Relaxed structures from a DFT study of one N2 molecule in amorphous Si2N2O

They can include metastable forms, forms that only their symmetry keeps from distorting, and reference structures, such as a clean host or a free molecule. Many lattices were held, and may come from another functional. Learned potentials proposed many of the starting structures, and made any amorphous part.

A cell of the film with one added N2 (46 N, 22 O and 44 Si atoms), relaxed in r2SCAN+rVV10:
112
Lattice="11.2643 -0.0167 0.0338 -0.0167 10.9049 0.0564 0.0338 0.0564 10.6655" pbc="T T T"
Si 6.016 7.456 0.142
N 0.897 2.733 0.205
N 2.32 8.02 0.285
Si 0.874 8.938 0.316
Si 8.739 5.975 0.402
Si 0.376 1.079 0.54
O 1.617 5.354 0.526
N 7.047 6.257 0.811
N 3.435 3.305 0.954
N 6.465 10.706 0.976
Si 1.8 3.845 1.118
Si 4.94 9.83 1.086
N 1.203 10.499 1.069
Si 6.495 4.702 1.157
Si 1.803 6.774 1.318
O 5.289 8.248 1.382
O 5.687 2.296 1.612
N 0.286 7.684 1.58
O 10.565 1.059 1.794
O 7.671 3.923 1.904
N 9.603 5.66 1.855
Si 6.649 1.041 2.099
O 5.115 4.845 2.112
N 3.93 10.613 2.173
Si 4.458 3.11 2.257
O 8.157 1.533 2.39
Si 2.259 10.41 2.472
O 1.362 3.959 2.705
N 2.829 6.453 2.691
Si 10.427 6.928 2.718
Si 9.435 0.669 2.873
Si 8.779 4.543 2.895
O 8.802 10.07 2.859
Si 4.384 5.974 3.257
O 2.097 8.991 3.296
O 9.1 7.649 3.366
N 5.934 0.709 3.531
N 10.026 3.602 3.482
O 2.317 0.663 3.553
Si 4.094 0.681 3.653
N 4.07 2.52 3.746
Si 0.268 4.399 3.846
Si 2.925 7.748 3.889
N 4.659 7.506 3.968
Si 8.4 8.964 3.994
O 7.807 5.09 4.087
N 0.029 6.162 4.094
N 9.914 0.97 4.502
N 4.883 4.986 4.527
N 6.767 9.147 4.622
Si 10.137 2.613 4.876
Si 6.208 10.776 4.983
Si 4.647 3.39 5.08
Si 6.529 5.053 5.089
N 4.439 10.814 5.235
N 0.351 3.432 5.322
Si 5.713 7.953 5.268
N 2.319 7.284 5.421
N 9.252 9.381 5.354
N 6.284 3.394 5.689
Si 0.688 6.809 5.651
Si 9.148 0.107 5.843
N 6.706 6.619 5.857
N 7.423 0.662 6
N 9.015 2.83 6.093
O 3.597 3.208 6.283
Si 7.403 2.357 6.469
N 4.574 8.485 6.51
Si 3.719 10.07 6.565
O 0.828 5.562 6.697
N 0.08 8.074 6.701
Si 3.348 7.29 6.829
Si 9.81 8.804 6.814
O 2.074 9.962 6.776
Si 0.584 3.982 6.932
O 8.866 5.362 7.048
N 3.83 5.746 7.289
Si 7.694 6.505 7.279
N 10.023 10.511 7.341
Si 9.131 3.793 7.489
Si 3.26 4.077 7.612
O 4.176 0.148 7.71
N 8.598 7.941 7.751
Si 1.246 8.89 7.778
N 1.758 3.373 8.04
N 7.669 3.092 8.1
N 10.643 3.574 8.167
N 2.604 7.966 8.259
N 6.62 5.723 8.409
Si 4.898 5.717 8.659
O 6.491 0.163 8.942
N 4.26 4.114 8.943
Si 10.427 10.606 8.998
Si 4.863 0.181 9.135
Si 0.52 2.743 9.155
Si 7.2 4.299 9.202
N 0.368 9.34 9.27
Si 8.606 8.384 9.425
N 11.202 1.095 9.543
Si 3.508 8.217 9.722
N 4.699 6.956 9.84
N 9.015 10.047 9.838
O 4.475 1.577 9.854
O 8.605 4.812 9.96
N 7.039 8.601 10.005
N 4.297 9.756 10.12
Si 4.571 3.127 10.248
Si 7.314 10.313 10.185
O 9.429 7.29 10.306
N 8.314 1.796 10.428
N 6.126 3.892 10.454
N 9.167 2.466 10.675

A cell of the film with one added N2 (46 N, 22 O and 44 Si atoms), relaxed in r2SCAN+rVV10:
112
Lattice="10.8818 0.0427 0.0285 0.0427 10.5321 -0.1121 0.0285 -0.1121 10.9284" pbc="T T T"
Si 2.832 0.122 0.101
Si 0.706 2.416 0.308
N 9.231 5.302 0.277
N 4.504 2.697 0.517
Si 7.197 0.111 0.631
Si 8.882 3.578 0.579
Si 2.241 5.07 0.659
Si 5.181 6.123 0.762
N 6.847 6.486 1.306
N 4.702 7.704 1.337
N 3.842 5.176 1.384
O 6.764 9.437 1.439
Si 8.546 6.317 1.541
N 9.356 7.921 1.51
N 3.482 10.486 1.549
O 7.274 1.406 1.564
N 4.647 2.447 1.591
N 1.87 7.966 1.607
Si 3.422 8.726 1.824
N 0.865 2.487 1.928
O 1.234 5.426 1.893
Si 6.269 7.982 1.943
N 8.962 3.071 2.296
Si 1.424 6.792 2.752
Si 7.746 2.023 2.981
Si 10.571 2.908 3.013
O 0.084 9.726 2.964
Si 3.766 5.268 3.133
O 8.777 5.785 3.102
Si 10.033 8.445 3.061
Si 3.385 0.238 3.388
N 3.678 9.105 3.504
N 6.589 8.004 3.606
N 2.809 6.583 3.713
N 10.913 7.126 3.729
N 2.933 3.987 3.847
N 5.338 5.419 3.751
O 1.947 0.725 3.893
N 7.249 0.508 3.961
O 10.334 1.633 4.094
N 6.72 2.888 4.073
N 10.877 4.275 4.099
Si 0.432 0.303 4.22
O 8.95 8.88 4.181
Si 7.424 9.376 4.247
Si 9.967 5.731 4.251
N 4.361 1.317 4.356
Si 3.42 7.875 4.615
Si 6.041 6.735 4.677
Si 6.048 1.443 4.75
Si 6.048 4.273 4.82
Si 3.543 2.784 4.894
Si 1.502 4.244 4.893
N 6.912 5.543 5.613
N 4.792 7.425 5.566
N 2.047 2.848 5.729
O 6.842 9.303 5.747
N 0.475 10.29 5.773
N 4.866 3.472 5.876
O 1.281 5.478 6.005
N 9.538 5.864 6.012
N 2.652 8.426 6.013
O 9.185 1.215 6.448
O 8.046 3.495 6.522
N 6.34 1.313 6.621
Si 8.136 5.131 6.728
Si 1.281 9.056 6.695
Si 0.083 6.158 6.919
Si 4.095 8.177 6.904
Si 6.365 10.09 7.046
Si 10.622 0.823 7.104
Si 7.977 2.025 7.116
O 0.329 7.77 7.078
Si 5.057 2.543 7.304
Si 2.082 2.698 7.386
N 4.737 9.72 7.406
N 3.544 1.755 7.609
O 0.636 2.01 7.706
O 6.539 7.167 7.898
O 2.205 4.147 8.119
N 1.957 9.881 8.109
N 7.59 9.65 8.163
Si 3.471 0.159 8.293
O 3.948 7.261 8.259
N 10.26 -0.045 8.542
N 8.017 5.119 8.516
N 10.769 5.541 8.597
N 5.867 3.133 8.679
N 8.107 1.668 8.76
Si 7.396 8.156 8.929
Si 8.687 0.097 9.103
Si 5.329 7.04 9.052
Si 1.35 4.882 9.313
Si 0.761 10.095 9.388
Si 6.67 4.498 9.463
Si 9.274 5.801 9.52
N 8.774 7.477 9.693
O 3.863 0.463 9.842
Si 6.804 2.12 9.757
O 6.039 8.267 9.91
N 5.459 5.629 9.989
N 2.021 6.169 10.309
N 0.307 8.647 10.287
O 6.317 0.703 10.384
O 2.861 8.897 10.516
N 1.335 0.74 10.611
N 1.548 3.737 10.603
N 8.71 10.045 10.638
O 10.03 2.562 10.716
N 7.319 3.438 10.727
Si 1.684 7.775 10.831
Si 9.566 8.527 10.853

A cell of the film with one added N2 (46 N, 22 O and 44 Si atoms), relaxed in r2SCAN+rVV10:
112
Lattice="10.8818 0.0427 0.0285 0.0427 10.5321 -0.1121 0.0285 -0.1121 10.9284" pbc="T T T"
Si 2.826 0.141 0.096
Si 0.695 2.402 0.32
N 9.22 5.294 0.282
Si 7.175 0.099 0.627
Si 8.87 3.571 0.577
Si 2.266 5.04 0.67
Si 5.192 6.095 0.778
N 6.848 6.475 1.328
N 4.697 7.678 1.34
N 3.885 5.089 1.385
O 7.256 1.401 1.547
N 9.36 7.909 1.509
O 6.752 9.434 1.451
N 3.495 10.502 1.528
Si 8.546 6.31 1.551
N 1.871 7.959 1.604
Si 3.422 8.728 1.794
N 0.871 2.453 1.938
O 1.275 5.415 1.914
Si 6.265 7.975 1.951
N 8.977 3.044 2.276
Si 1.435 6.793 2.762
O 0.106 9.712 2.948
Si 7.754 2.003 2.956
Si 10.57 2.887 3.011
Si 3.767 5.264 3.134
O 8.773 5.775 3.112
Si 10.035 8.444 3.053
Si 3.384 0.236 3.35
N 3.676 9.108 3.476
N 6.599 8.018 3.61
N 2.825 6.592 3.721
N 10.911 7.119 3.73
N 2.925 3.993 3.847
N 5.325 5.449 3.778
O 1.956 0.712 3.905
N 7.227 0.551 3.98
N 6.763 2.932 3.991
O 10.34 1.617 4.101
N 10.867 4.26 4.095
O 8.95 8.922 4.147
Si 0.437 0.284 4.213
Si 7.419 9.415 4.24
N 4.368 1.328 4.25
Si 9.965 5.723 4.259
Si 3.439 7.901 4.61
Si 6.05 6.765 4.694
Si 6.025 1.554 4.756
Si 3.536 2.747 4.836
Si 6.093 4.277 4.765
Si 1.49 4.235 4.889
N 6.888 5.543 5.63
N 4.834 7.53 5.57
N 2.073 2.854 5.726
N 4.992 3.261 5.748
O 6.891 9.304 5.757
N 0.463 10.255 5.763
O 1.211 5.452 6.003
N 9.51 5.871 6.021
N 2.666 8.435 6.015
O 9.171 1.193 6.449
O 8.047 3.491 6.527
N 3.724 5.433 6.505
N 6.373 1.303 6.643
Si 8.118 5.129 6.741
Si 1.286 9.043 6.697
Si 0.049 6.151 6.936
Si 4.116 8.265 6.915
Si 6.4 10.103 7.041
Si 10.603 0.782 7.089
Si 7.988 2.023 7.132
O 0.342 7.754 7.092
Si 5.083 2.49 7.295
Si 2.055 2.667 7.376
N 4.336 5.181 7.398
N 4.759 9.791 7.392
N 3.539 1.764 7.595
O 0.617 1.969 7.667
O 6.514 7.2 7.925
O 2.08 4.09 8.145
N 1.964 9.884 8.107
N 7.602 9.659 8.173
Si 3.473 0.182 8.297
O 3.95 7.465 8.347
N 10.299 10.467 8.43
N 7.983 5.121 8.523
N 10.734 5.542 8.618
N 5.841 3.116 8.695
N 8.115 1.679 8.781
Si 7.405 8.173 8.942
Si 8.691 0.104 9.119
Si 5.324 7.103 9.104
Si 1.296 4.863 9.35
Si 0.76 10.086 9.385
Si 6.632 4.501 9.466
Si 9.243 5.798 9.532
N 8.771 7.475 9.699
O 3.85 0.506 9.844
Si 6.794 2.118 9.771
N 5.452 5.661 10.002
O 6.077 8.303 9.956
N 2.021 6.148 10.318
N 0.309 8.638 10.284
O 6.295 0.7 10.383
O 2.862 8.903 10.533
N 1.321 0.735 10.607
N 1.537 3.724 10.631
N 8.704 10.04 10.648
O 10.026 2.562 10.712
N 7.291 3.444 10.738
Si 1.685 7.765 10.831
Si 9.566 8.522 10.856

A cell of the film with one added N2 (46 N, 22 O and 44 Si atoms), relaxed in r2SCAN+rVV10:
112
Lattice="10.8818 0.0427 0.0285 0.0427 10.5321 -0.1121 0.0285 -0.1121 10.9284" pbc="T T T"
Si 2.855 0.192 0.049
Si 0.718 2.472 0.222
N 9.232 5.327 0.234
Si 8.874 3.606 0.525
Si 7.082 0.144 0.555
Si 2.276 5.087 0.6
Si 5.19 6.124 0.708
N 6.852 6.519 1.245
N 3.888 5.109 1.32
N 4.68 7.7 1.284
N 10.309 0.424 1.436
O 6.694 9.478 1.398
O 7.077 1.474 1.477
Si 8.549 6.348 1.502
N 9.377 7.952 1.486
N 3.46 0.017 1.608
N 1.855 7.988 1.566
Si 3.412 8.764 1.749
O 1.277 5.425 1.844
N 0.834 2.52 1.853
Si 6.248 8.002 1.886
N 9.377 0.396 2.054
N 8.945 3.051 2.234
Si 1.43 6.795 2.704
Si 7.685 2.023 2.88
Si 10.56 2.91 2.984
Si 3.772 5.272 3.075
O 8.754 5.775 3.054
Si 10.076 8.433 3.077
O 0.313 9.56 3.208
Si 3.414 0.278 3.329
N 3.685 9.139 3.435
N 6.598 8.019 3.541
N 2.826 6.606 3.647
N 5.339 5.444 3.697
N 10.904 7.064 3.682
N 2.918 4.01 3.801
N 7.224 0.542 3.891
O 1.995 0.797 3.864
N 6.721 2.923 4.011
O 10.411 1.625 4.066
N 10.861 4.262 4.063
O 8.953 8.937 4.121
Si 9.944 5.709 4.204
Si 7.413 9.41 4.165
Si 0.521 0.318 4.282
N 4.38 1.37 4.281
Si 3.42 7.91 4.549
Si 6.038 6.763 4.62
Si 6.053 1.486 4.701
Si 3.538 2.81 4.846
Si 1.494 4.259 4.85
Si 6.05 4.3 4.764
N 4.789 7.459 5.504
N 6.904 5.576 5.563
N 2.047 2.875 5.696
O 6.804 9.342 5.653
N 4.864 3.503 5.823
N 0.525 10.367 5.823
O 1.271 5.501 5.948
N 9.53 5.875 5.965
N 2.647 8.456 5.955
O 9.213 1.279 6.421
O 8.014 3.526 6.472
N 6.34 1.345 6.564
Si 8.121 5.161 6.683
Si 1.295 9.08 6.683
Si 4.094 8.207 6.844
Si 0.076 6.184 6.864
O 0.323 7.797 7.028
Si 6.356 10.118 6.966
Si 10.634 0.897 7.117
Si 7.972 2.058 7.067
Si 5.054 2.578 7.251
N 4.732 9.751 7.346
Si 2.097 2.749 7.355
N 3.545 1.784 7.56
O 0.648 2.084 7.714
O 6.548 7.199 7.854
N 7.601 9.666 8.044
O 2.238 4.209 8.068
N 1.972 9.885 8.098
Si 3.477 0.189 8.248
O 3.952 7.298 8.205
N 10.252 0.02 8.539
N 8.019 5.138 8.467
N 10.775 5.571 8.548
N 5.838 3.175 8.638
N 8.079 1.697 8.711
Si 7.403 8.204 8.879
Si 8.649 0.118 9.032
Si 5.335 7.082 9
Si 1.365 4.934 9.257
Si 6.664 4.533 9.41
Si 0.767 10.143 9.359
Si 9.275 5.819 9.471
N 8.773 7.488 9.642
Si 6.775 2.159 9.706
O 3.884 0.505 9.787
N 5.461 5.669 9.931
O 6.038 8.319 9.851
O 6.248 0.74 10.282
N 2.032 6.212 10.267
N 0.29 8.703 10.259
N 1.383 0.822 10.514
N 1.565 3.778 10.536
O 2.86 8.946 10.515
N 8.56 9.999 10.52
O 10.03 2.602 10.649
N 7.306 3.471 10.676
Si 1.671 7.816 10.796
Si 9.533 8.546 10.806

A cell of the film with one added N2 (46 N, 22 O and 44 Si atoms), relaxed in r2SCAN+rVV10:
112
Lattice="10.8818 0.0427 0.0285 0.0427 10.5321 -0.1121 0.0285 -0.1121 10.9284" pbc="T T T"
Si 1.657 7.858 -0.041
Si 9.522 8.632 -0.016
Si 2.825 0.122 0.146
N 9.226 5.282 0.326
Si 0.692 2.382 0.359
Si 8.874 3.555 0.629
Si 7.162 0.099 0.688
Si 2.266 5.008 0.714
Si 5.181 6.058 0.809
N 6.841 6.452 1.348
N 3.884 5.037 1.424
N 4.679 7.638 1.383
O 6.722 9.408 1.469
O 7.226 1.396 1.619
Si 8.539 6.296 1.593
N 9.342 7.901 1.562
N 3.501 10.496 1.581
N 1.858 7.958 1.66
Si 3.421 8.715 1.837
O 1.262 5.399 1.938
N 0.863 2.458 1.978
Si 6.25 7.947 1.974
N 8.959 3.046 2.346
Si 1.432 6.768 2.796
Si 7.738 2.003 3.022
O 0.058 9.718 2.986
Si 10.572 2.892 3.065
Si 10.03 8.423 3.104
Si 3.771 5.218 3.172
O 8.771 5.767 3.154
Si 3.385 0.226 3.413
N 3.692 9.093 3.522
N 6.585 7.98 3.633
N 2.829 6.557 3.733
N 5.341 5.383 3.788
N 10.917 7.105 3.771
O 1.945 0.689 3.939
N 2.915 3.973 3.911
N 7.249 0.479 4.004
N 6.717 2.863 4.113
N 10.88 4.269 4.139
O 10.341 1.621 4.155
O 8.947 8.845 4.228
Si 0.426 0.277 4.251
Si 9.962 5.717 4.301
Si 7.422 9.344 4.285
N 4.358 1.321 4.361
Si 3.435 7.857 4.627
Si 6.036 6.711 4.697
Si 6.041 1.417 4.779
Si 3.534 2.769 4.944
Si 6.05 4.246 4.869
Si 1.492 4.233 4.962
N 6.9 5.539 5.642
N 4.796 7.403 5.589
N 2.042 2.833 5.792
O 6.849 9.261 5.789
N 0.457 10.219 5.785
N 4.867 3.445 5.921
N 2.654 8.384 6.028
O 1.258 5.476 6.07
N 9.511 5.854 6.073
O 9.19 1.192 6.515
O 7.838 3.469 6.583
N 6.325 1.259 6.652
Si 1.298 9.02 6.716
Si 8.086 5.123 6.776
Si 4.086 8.125 6.933
N 10.326 3.492 7
Si 0.066 6.189 6.973
Si 10.625 0.709 7.144
Si 7.935 1.974 7.149
O 0.291 7.789 7.082
Si 6.35 10.041 7.083
Si 5.078 2.508 7.341
Si 2.132 2.609 7.439
N 4.729 9.66 7.452
N 3.591 1.695 7.628
O 0.87 1.661 7.793
O 6.521 7.133 7.952
N 10.09 3.455 8.091
O 2.12 4.068 8.172
N 7.558 9.62 8.22
N 1.973 9.777 8.165
Si 3.47 0.105 8.334
O 3.928 7.194 8.278
N 10.272 10.418 8.481
N 8.022 5.111 8.567
N 5.837 3.106 8.745
N 10.806 5.696 8.709
N 8.063 1.625 8.8
Si 7.354 8.134 8.991
Si 5.3 6.997 9.095
Si 8.661 0.063 9.157
Si 1.354 4.888 9.379
Si 0.756 10.048 9.427
Si 6.67 4.469 9.51
Si 9.27 5.827 9.585
Si 6.775 2.093 9.816
N 8.733 7.478 9.765
O 3.838 0.468 9.877
N 5.455 5.592 10.032
O 5.985 8.238 9.952
N 0.299 8.609 10.34
O 6.271 0.688 10.449
N 2.076 6.138 10.379
O 2.869 8.879 10.594
N 1.313 0.702 10.658
N 1.524 3.715 10.652
N 8.686 10.039 10.7
O 10.012 2.515 10.785
N 7.31 3.411 10.777

A cell of the film with one added N2 (46 N, 22 O and 44 Si atoms), relaxed in r2SCAN+rVV10:
112
Lattice="10.9159 -0.0544 0.1311 -0.0544 10.9652 0.2415 0.1311 0.2415 10.8042" pbc="T T T"
O 2.271 2.863 0.11
N 1.878 0.178 0.303
N 1.974 6.48 0.455
O 4.147 9.869 0.528
Si 0.454 7.112 0.787
O 7.103 1.911 0.95
N 9.021 4.02 0.939
Si 3.525 6.012 0.891
O 7.645 10.486 0.969
Si 6.318 3.313 1.064
Si 10.091 2.66 1.215
N 0.65 8.797 1.212
N 4.678 2.923 1.279
N 4.462 7.413 1.298
Si 3.14 10.659 1.502
O 7.622 6.346 1.677
Si 8.7 7.558 1.673
Si 7.819 0.75 1.763
N 10.139 6.487 1.871
O 0.381 3.197 2.028
N 9.4 1.345 2.138
O 3.509 5.032 2.123
Si 8.292 4.958 2.291
N 3.851 0.673 2.477
N 6.807 4.113 2.552
Si 4.018 2.353 2.774
Si 3.938 7.979 2.82
Si 0.966 9.068 2.884
N 2.727 9.404 2.878
N 8.357 8.56 3.07
N 7.065 0.136 3.156
N 5.143 9.055 3.419
N 2.749 3.167 3.533
Si 1.075 3.292 3.505
Si 10.731 6.029 3.492
Si 10.183 0.787 3.58
O 3.123 6.857 3.621
Si 6.847 9.385 3.589
Si 3.013 5.091 3.678
N 10.756 10.133 3.74
N 1.12 5.041 3.778
N 9.152 5.295 3.831
N 0.186 7.756 3.777
O 5.264 2.464 3.899
Si 4.059 10.393 3.863
Si 5.938 3.999 4.045
Si 9.751 8.747 4.14
N 0.215 2.023 4.37
N 4.604 4.934 4.624
Si 7.462 0.282 4.851
N 9.091 0.638 4.911
O 7.232 6.818 5.11
N 7.125 4.114 5.303
Si 8.179 5.474 5.264
N 7.041 9.563 5.294
N 4.157 11.016 5.427
N 2.365 8.567 5.579
O 9.259 8.249 5.69
N 6.705 1.43 5.847
Si 10.14 1.551 5.911
N 3.153 7.856 5.919
Si 4.965 1.471 5.975
Si 7.341 8.127 6.09
O 2.671 5.157 6.182
Si 4.225 4.583 6.274
Si 7.522 2.844 6.387
N 4.126 2.888 6.535
N 9.263 2.879 6.574
O 0.601 6.954 6.648
N 9.181 5.71 6.693
Si 9.954 7.296 6.91
N 10.71 0.414 7.092
Si 3.871 10.4 7.063
Si 1.54 5.721 7.177
O 4.774 9.132 7.372
O 2.268 10.373 7.359
Si 9.804 4.248 7.489
O 0.509 4.486 7.453
N 4.608 0.745 7.575
N 7.105 7.845 7.647
O 6.917 3.196 7.841
N 5.001 5.157 7.777
Si 1.264 0.378 7.878
Si 3.751 2.096 8.092
N 9.744 8.45 8.172
N 2.475 6.385 8.433
Si 5.853 8.499 8.458
Si 9.926 10.193 8.453
N 2.083 1.725 8.59
Si 5.878 3.946 8.815
Si 4.134 6.106 8.907
O 9.306 3.96 9.001
O 8.523 10.631 9.144
N 4.579 2.912 9.319
N 4.724 7.608 9.419
N 0.325 10.539 9.393
Si 1.839 7.364 9.64
O 8.625 6.253 9.696
Si 9.501 7.606 9.672
O 2.315 8.942 9.788
N 0.173 7.293 9.929
N 6.299 9.354 9.937
Si 8.483 4.706 10.18
Si 1.554 1.901 10.265
N 6.805 4.295 10.28
N 4.127 5.266 10.401
Si 7.82 9.876 10.422
Si 1.279 9.935 10.643
O 10.913 2.27 10.661
Si 3.915 3.61 10.721
Si 4.939 8.692 10.77
N 8.858 8.576 10.933

A cell of the film with one added N2 (46 N, 22 O and 44 Si atoms), relaxed in r2SCAN+rVV10:
112
Lattice="10.9159 -0.0544 0.1311 -0.0544 10.9652 0.2415 0.1311 0.2415 10.8042" pbc="T T T"
N 1.883 0.181 0.288
N 1.984 6.494 0.442
O 4.133 9.848 0.537
Si 0.465 7.117 0.783
N 9.026 4.017 0.932
Si 3.52 6.022 0.913
O 7.714 10.498 0.964
O 7.087 1.941 1.085
Si 6.299 3.337 1.071
Si 10.103 2.664 1.22
N 0.667 8.804 1.212
N 4.65 2.953 1.26
N 4.455 7.408 1.353
Si 3.139 10.663 1.497
O 7.638 6.357 1.666
Si 8.726 7.553 1.684
Si 7.842 0.744 1.788
N 10.161 6.487 1.875
O 0.396 3.208 2.03
N 9.421 1.352 2.147
O 3.47 5.093 2.179
Si 8.297 4.966 2.278
N 3.858 0.686 2.46
N 6.789 4.165 2.531
Si 4.015 2.371 2.768
Si 3.938 7.975 2.887
Si 0.974 9.077 2.888
N 2.731 9.412 2.906
N 8.368 8.558 3.076
N 7.082 0.122 3.17
N 5.157 9.064 3.425
Si 1.085 3.303 3.514
Si 10.744 6.039 3.495
Si 10.194 0.799 3.59
N 2.759 3.176 3.555
Si 6.86 9.378 3.609
Si 3.015 5.131 3.749
N 10.763 10.144 3.743
N 1.121 5.051 3.801
N 9.162 5.308 3.815
O 3.139 6.91 3.786
N 0.198 7.77 3.778
Si 4.073 10.403 3.843
O 5.282 2.472 3.868
Si 5.955 4.008 4.025
Si 9.762 8.758 4.139
N 0.223 2.033 4.38
N 4.642 4.941 4.624
Si 7.463 0.286 4.866
N 9.089 0.657 4.912
O 7.249 6.828 5.126
N 7.168 4.113 5.25
Si 8.201 5.485 5.246
N 7.049 9.566 5.316
N 4.165 11.011 5.406
O 9.273 8.268 5.689
N 6.701 1.44 5.871
Si 10.142 1.552 5.918
Si 4.953 1.466 5.97
O 2.718 5.226 6.125
Si 7.352 8.132 6.114
Si 4.255 4.605 6.267
Si 7.532 2.872 6.366
N 4.131 2.904 6.518
O 0.67 7.02 6.544
N 9.274 2.885 6.584
N 9.223 5.723 6.668
Si 10.011 7.3 6.867
Si 3.837 10.356 7.017
N 10.702 0.387 7.076
Si 1.571 5.781 7.111
O 4.706 9.062 7.346
O 2.223 10.31 7.258
O 0.542 4.539 7.403
N 4.533 0.727 7.541
Si 9.836 4.266 7.474
N 7.091 7.863 7.669
Si 1.267 0.338 7.839
O 6.9 3.364 7.763
N 4.986 5.219 7.769
Si 3.716 2.11 8.057
N 9.783 8.403 8.156
N 2.471 6.411 8.407
Si 9.95 10.142 8.431
Si 5.822 8.494 8.473
N 2.064 1.699 8.557
Si 5.854 4.018 8.792
Si 4.108 6.132 8.914
O 9.349 3.978 8.991
O 8.542 10.499 9.122
N 7.163 1.46 9.345
N 4.525 2.987 9.254
N 0.336 10.523 9.374
N 4.695 7.622 9.452
Si 1.838 7.372 9.628
N 6.193 1.022 9.672
O 8.606 6.244 9.691
Si 9.508 7.577 9.661
O 2.31 8.948 9.771
N 0.177 7.273 9.93
N 6.323 9.291 9.984
Si 1.54 1.891 10.238
Si 8.491 4.692 10.168
N 6.806 4.274 10.268
N 4.124 5.284 10.411
Si 7.853 9.824 10.447
Si 1.285 9.936 10.636
O 10.905 2.261 10.66
Si 3.891 3.627 10.694
Si 4.947 8.673 10.816
O 2.382 3.109 10.871
N 8.898 8.551 10.943

A cell of the film with one added N2 (46 N, 22 O and 44 Si atoms), relaxed in r2SCAN+rVV10:
112
Lattice="10.9159 -0.0544 0.1311 -0.0544 10.9652 0.2415 0.1311 0.2415 10.8042" pbc="T T T"
N 1.842 0.173 0.292
N 1.963 6.485 0.424
O 4.082 9.829 0.547
Si 0.45 7.125 0.76
O 7.068 1.943 0.916
N 8.995 4.035 0.912
Si 3.486 5.984 0.919
O 7.653 10.525 0.915
Si 6.276 3.332 1.079
Si 10.083 2.694 1.185
N 0.656 8.804 1.189
N 4.633 2.959 1.315
N 4.419 7.388 1.324
Si 3.102 10.663 1.5
O 7.598 6.371 1.647
Si 8.682 7.578 1.614
Si 7.815 0.789 1.703
N 10.122 6.512 1.832
O 0.372 3.236 2.002
N 9.39 1.385 2.099
O 3.454 5.106 2.218
Si 8.267 4.981 2.256
N 3.799 0.691 2.474
N 6.789 4.138 2.556
Si 3.988 2.373 2.805
Si 3.925 7.969 2.865
Si 0.954 9.093 2.861
N 2.705 9.4 2.906
N 8.344 8.59 3.009
N 7.043 0.189 3.079
N 5.141 9.083 3.354
Si 10.173 0.836 3.541
Si 1.058 3.335 3.489
Si 10.711 6.065 3.459
Si 6.836 9.434 3.5
N 2.728 3.19 3.577
N 0.159 7.794 3.748
N 10.743 10.179 3.688
N 1.09 5.082 3.773
Si 3.001 5.14 3.788
N 9.131 5.328 3.781
O 3.173 6.916 3.821
Si 4.041 10.389 3.83
O 5.266 2.465 3.878
Si 5.943 3.989 4.067
Si 9.732 8.804 4.073
N 0.196 2.063 4.346
N 4.611 4.886 4.692
Si 7.447 0.336 4.767
N 9.07 0.698 4.86
Si 8.219 5.516 5.232
O 7.313 6.905 5.199
N 7.045 9.63 5.182
N 7.156 4.141 5.318
N 4.149 10.949 5.407
O 9.296 8.374 5.669
N 6.685 1.429 5.817
Si 10.12 1.581 5.883
Si 4.957 1.355 6.015
O 2.645 5.15 6.097
Si 7.455 8.305 6.069
Si 4.136 4.436 6.295
Si 7.509 2.838 6.391
N 4.063 2.74 6.545
O 0.731 7.076 6.536
N 9.262 2.913 6.574
N 9.332 5.772 6.583
Si 10.073 7.368 6.825
Si 3.778 10.276 6.994
N 10.666 0.423 7.058
Si 1.574 5.798 7.116
O 2.162 10.306 7.213
O 4.558 8.923 7.314
Si 9.845 4.299 7.456
O 0.538 4.577 7.459
N 6.489 6.237 7.461
N 4.563 0.577 7.579
N 7.205 8.425 7.651
Si 1.229 0.334 7.817
O 6.821 3.025 7.845
N 4.72 4.885 7.874
N 7.259 5.59 7.948
Si 3.738 1.959 8.121
N 9.804 8.449 8.129
N 2.485 6.437 8.398
Si 5.781 8.608 8.435
Si 9.89 10.201 8.419
N 2.06 1.651 8.568
Si 5.819 3.783 8.854
Si 4.085 6.043 8.943
O 9.299 4.017 8.955
O 8.497 10.651 9.108
N 4.563 2.728 9.4
N 4.816 7.527 9.423
N 0.305 10.52 9.355
Si 1.842 7.393 9.612
Si 9.512 7.637 9.639
O 8.655 6.286 9.787
O 2.337 8.965 9.757
N 0.181 7.338 9.904
N 6.21 9.426 9.949
Si 1.51 1.872 10.235
Si 8.453 4.713 10.153
N 6.766 4.274 10.268
N 4.069 5.215 10.438
Si 7.771 9.902 10.374
O 10.88 2.282 10.624
Si 1.268 9.935 10.611
Si 3.873 3.551 10.732
Si 4.913 8.659 10.789
O 2.352 3.076 10.892
N 8.829 8.611 10.879
